Relaxed surfaces of NOY3Se3Mg (P21/m)

Miller indices refer to the conventional cell with roughly a = 6.8 Å, b = 3.9 Å, c = 13.6 Å, beta = 99.5°. A slab's termination, or an adsorbate's site, needn't be the most stable one. Unless it was free, the lattice is the bulk crystal's, which may come from another functional.

A (112) slab (6 Mg, 6 N, 6 O, 18 Se and 18 Y atoms), relaxed in r2SCAN+rVV10:
54
Lattice="7.7935 0 0 1.9103 15.923 0 0 0 23.1453" pbc="T T F"
N 1.989 0.441 7.972
O 5.801 0.494 7.966
Se 7.691 12.914 8.014
Se 3.816 12.788 8.081
Y 5.811 11.009 8.382
Se 3.853 8.75 8.512
Se 7.869 8.861 8.492
Y 1.928 15.483 8.542
Y 5.786 15.461 8.505
Mg 1.8 11.347 8.605
Y 5.934 6.856 8.816
Se 3.87 4.923 8.875
Se 7.882 4.89 8.852
Mg 1.921 6.836 8.864
Y 1.923 2.219 9.076
Y 5.889 2.257 9.116
N 7.765 1.488 9.818
O 3.944 1.447 9.866
N 1.939 14.536 10.613
O 5.742 14.619 10.584
Se 1.834 11.021 11.142
Se 5.827 11.082 11.121
Y 3.825 13.66 11.219
Y 7.754 13.726 11.29
Y 3.836 9.222 11.404
Mg 7.728 9.319 11.52
Mg 7.8 4.913 11.625
Se 1.825 7.098 11.563
Se 5.91 7.134 11.582
Y 3.899 5.011 11.741
Y 7.775 0.506 11.856
Y 3.91 0.572 11.926
Se 1.908 3.15 12.024
Se 5.901 3.212 12.003
N 7.707 15.62 12.532
O 3.904 15.537 12.561
N 7.763 12.744 13.327
O 3.791 12.785 13.28
Y 1.846 11.975 14.029
Y 5.812 12.014 14.069
Y 1.802 7.376 14.329
Mg 5.814 7.396 14.281
Se 3.865 9.309 14.27
Se 7.647 9.342 14.293
Mg 5.936 2.885 14.541
Se 3.882 5.482 14.634
Y 3.859 14.694 14.64
Y 7.717 14.672 14.603
Se 7.66 5.371 14.653
Y 1.924 3.223 14.763
Se 7.838 1.318 15.131
Se 3.919 1.444 15.064
O 1.934 13.738 15.179
N 5.746 13.791 15.173

A (112) slab with H added as an adsorbate (1 H, 6 Mg, 6 N, 6 O, 18 Se and 18 Y atoms, net moment 1 μB), relaxed in r2SCAN+rVV10 with the first 34 atoms held:
55
Lattice="7.7935 0 0 1.9103 15.923 0 0 0 23.1453" pbc="T T F"
N 1.989 0.441 6.722
O 5.801 0.494 6.716
Se 3.816 12.788 6.831
Se 7.691 12.914 6.764
Y 5.811 11.009 7.132
Se 7.869 8.861 7.242
Se 3.853 8.75 7.262
Y 1.928 15.483 7.292
Y 5.786 15.461 7.255
Mg 1.8 11.347 7.355
Se 3.87 4.923 7.625
Se 7.882 4.89 7.602
Mg 1.921 6.836 7.614
Y 5.934 6.856 7.566
Y 1.923 2.219 7.826
Y 5.889 2.257 7.866
O 3.944 1.447 8.616
N 7.765 1.488 8.568
O 5.742 14.619 9.334
N 1.939 14.536 9.363
Se 1.834 11.021 9.892
Se 5.827 11.082 9.871
Y 3.825 13.66 9.969
Y 7.754 13.726 10.04
Y 3.836 9.222 10.154
Se 1.825 7.098 10.313
Se 5.91 7.134 10.332
Mg 7.728 9.319 10.27
Mg 7.8 4.913 10.375
Y 3.899 5.011 10.491
Y 7.775 0.506 10.606
Y 3.91 0.572 10.676
Se 1.908 3.15 10.774
Se 5.901 3.212 10.753
O 3.908 15.522 11.328
N 7.701 15.595 11.302
O 3.863 12.823 12.077
N 7.727 12.767 12.127
Y 1.85 11.951 12.731
Y 5.831 11.898 12.775
Y 1.931 7.427 13.042
Mg 5.861 7.401 12.999
Se 7.707 9.389 13.045
Se 3.957 9.409 13.082
Mg 5.914 2.936 13.29
Y 7.765 14.701 13.329
Se 3.928 5.449 13.423
Se 7.694 5.386 13.393
Y 3.815 14.724 13.368
Y 1.928 3.274 13.487
Se 3.906 1.392 13.805
Se 7.827 1.307 13.856
O 1.945 13.763 13.879
N 5.731 13.7 14.113
H 5.781 13.795 15.131

A (112) slab with H added as an adsorbate (1 H, 6 Mg, 6 N, 6 O, 18 Se and 18 Y atoms, net moment 1 μB), relaxed in HSE06+D4 with the first 34 atoms held:
55
Lattice="7.7935 0 0 1.9103 15.923 0 0 0 23.1453" pbc="T T F"
N 1.989 0.441 6.722
O 5.801 0.494 6.716
Se 3.816 12.788 6.831
Se 7.691 12.914 6.764
Y 5.811 11.009 7.132
Se 7.869 8.861 7.242
Se 3.853 8.75 7.262
Y 1.928 15.483 7.292
Y 5.786 15.461 7.255
Mg 1.8 11.347 7.355
Se 3.87 4.923 7.625
Se 7.882 4.89 7.602
Mg 1.921 6.836 7.614
Y 5.934 6.856 7.566
Y 1.923 2.219 7.826
Y 5.889 2.257 7.866
O 3.944 1.447 8.616
N 7.765 1.488 8.568
O 5.742 14.619 9.334
N 1.939 14.536 9.363
Se 1.834 11.021 9.892
Se 5.827 11.082 9.871
Y 3.825 13.66 9.969
Y 7.754 13.726 10.04
Y 3.836 9.222 10.154
Se 1.825 7.098 10.313
Se 5.91 7.134 10.332
Mg 7.728 9.319 10.27
Mg 7.8 4.913 10.375
Y 3.899 5.011 10.491
Y 7.775 0.506 10.606
Y 3.91 0.572 10.676
Se 1.908 3.15 10.774
Se 5.901 3.212 10.753
O 3.91 15.527 11.32
N 7.7 15.598 11.293
O 3.862 12.824 12.059
N 7.727 12.767 12.11
Y 5.829 11.908 12.742
Y 1.846 11.966 12.699
Mg 5.874 7.408 12.972
Y 1.964 7.46 13.009
Se 7.711 9.389 13.008
Se 3.988 9.424 13.069
Mg 5.924 2.94 13.269
Se 7.712 5.402 13.322
Y 3.816 14.718 13.34
Y 7.765 14.693 13.298
Se 3.935 5.461 13.387
Y 1.924 3.288 13.47
Se 7.839 1.322 13.826
Se 3.908 1.424 13.773
O 1.945 13.774 13.84
N 5.731 13.714 14.072
H 5.781 13.773 15.09

A (112) slab (6 Mg, 6 N, 6 O, 18 Se and 18 Y atoms), relaxed in HSE06+D4 with the first 34 atoms held:
54
Lattice="7.7935 0 0 1.9103 15.923 0 0 0 23.1453" pbc="T T F"
N 1.989 0.441 6.722
O 5.801 0.494 6.716
Se 3.816 12.788 6.831
Se 7.691 12.914 6.764
Y 5.811 11.009 7.132
Se 7.869 8.861 7.242
Se 3.853 8.75 7.262
Y 1.928 15.483 7.292
Y 5.786 15.461 7.255
Mg 1.8 11.347 7.355
Se 3.87 4.923 7.625
Se 7.882 4.89 7.602
Mg 1.921 6.836 7.614
Y 5.934 6.856 7.566
Y 1.923 2.219 7.826
Y 5.889 2.257 7.866
O 3.944 1.447 8.616
N 7.765 1.488 8.568
O 5.742 14.619 9.334
N 1.939 14.536 9.363
Se 1.834 11.021 9.892
Se 5.827 11.082 9.871
Y 3.825 13.66 9.969
Y 7.754 13.726 10.04
Y 3.836 9.222 10.154
Se 1.825 7.098 10.313
Se 5.91 7.134 10.332
Mg 7.728 9.319 10.27
Mg 7.8 4.913 10.375
Y 3.899 5.011 10.491
Y 7.775 0.506 10.606
Y 3.91 0.572 10.676
Se 1.908 3.15 10.774
Se 5.901 3.212 10.753
O 3.904 15.541 11.301
N 7.707 15.624 11.271
O 3.794 12.783 12.013
N 7.763 12.746 12.061
Y 1.844 11.997 12.748
Y 5.816 12.038 12.793
Mg 5.799 7.396 12.996
Se 3.854 9.304 12.998
Se 7.628 9.339 13.01
Y 1.781 7.382 13.051
Mg 5.954 2.885 13.266
Se 7.644 5.373 13.337
Y 7.717 14.671 13.317
Se 3.863 5.499 13.362
Y 3.862 14.694 13.359
Y 1.935 3.231 13.492
Se 3.93 1.47 13.787
Se 7.852 1.334 13.856
O 1.937 13.753 13.886
N 5.747 13.812 13.879

A (112) slab with H added as an adsorbate (1 H, 6 Mg, 6 N, 6 O, 18 Se and 18 Y atoms, net moment 1 μB), relaxed in HSE06+D4 with the first 34 atoms held:
55
Lattice="7.7935 0 0 1.9103 15.923 0 0 0 23.1453" pbc="T T F"
N 1.989 0.441 6.722
O 5.801 0.494 6.716
Se 3.816 12.788 6.831
Se 7.691 12.914 6.764
Y 5.811 11.009 7.132
Se 7.869 8.861 7.242
Se 3.853 8.75 7.262
Y 1.928 15.483 7.292
Y 5.786 15.461 7.255
Mg 1.8 11.347 7.355
Se 3.87 4.923 7.625
Se 7.882 4.89 7.602
Mg 1.921 6.836 7.614
Y 5.934 6.856 7.566
Y 1.923 2.219 7.826
Y 5.889 2.257 7.866
O 3.944 1.447 8.616
N 7.765 1.488 8.568
O 5.742 14.619 9.334
N 1.939 14.536 9.363
Se 1.834 11.021 9.892
Se 5.827 11.082 9.871
Y 3.825 13.66 9.969
Y 7.754 13.726 10.04
Y 3.836 9.222 10.154
Se 1.825 7.098 10.313
Se 5.91 7.134 10.332
Mg 7.728 9.319 10.27
Mg 7.8 4.913 10.375
Y 3.899 5.011 10.491
Y 7.775 0.506 10.606
Y 3.91 0.572 10.676
Se 1.908 3.15 10.774
Se 5.901 3.212 10.753
O 3.91 15.518 11.321
N 7.699 15.592 11.293
O 3.86 12.808 12.062
N 7.712 12.759 12.11
Y 1.833 11.953 12.694
Y 5.829 11.904 12.758
Y 1.856 7.371 13.022
Mg 5.819 7.39 12.971
Se 3.902 9.359 13.032
Se 7.666 9.373 13.016
Mg 5.912 2.925 13.264
Y 3.809 14.71 13.339
Y 7.758 14.691 13.297
Se 7.656 5.381 13.352
Se 3.905 5.462 13.394
Y 1.916 3.286 13.465
Se 7.83 1.314 13.826
Se 3.896 1.41 13.774
O 1.936 13.763 13.832
N 5.723 13.703 14.082
H 5.777 13.778 15.098
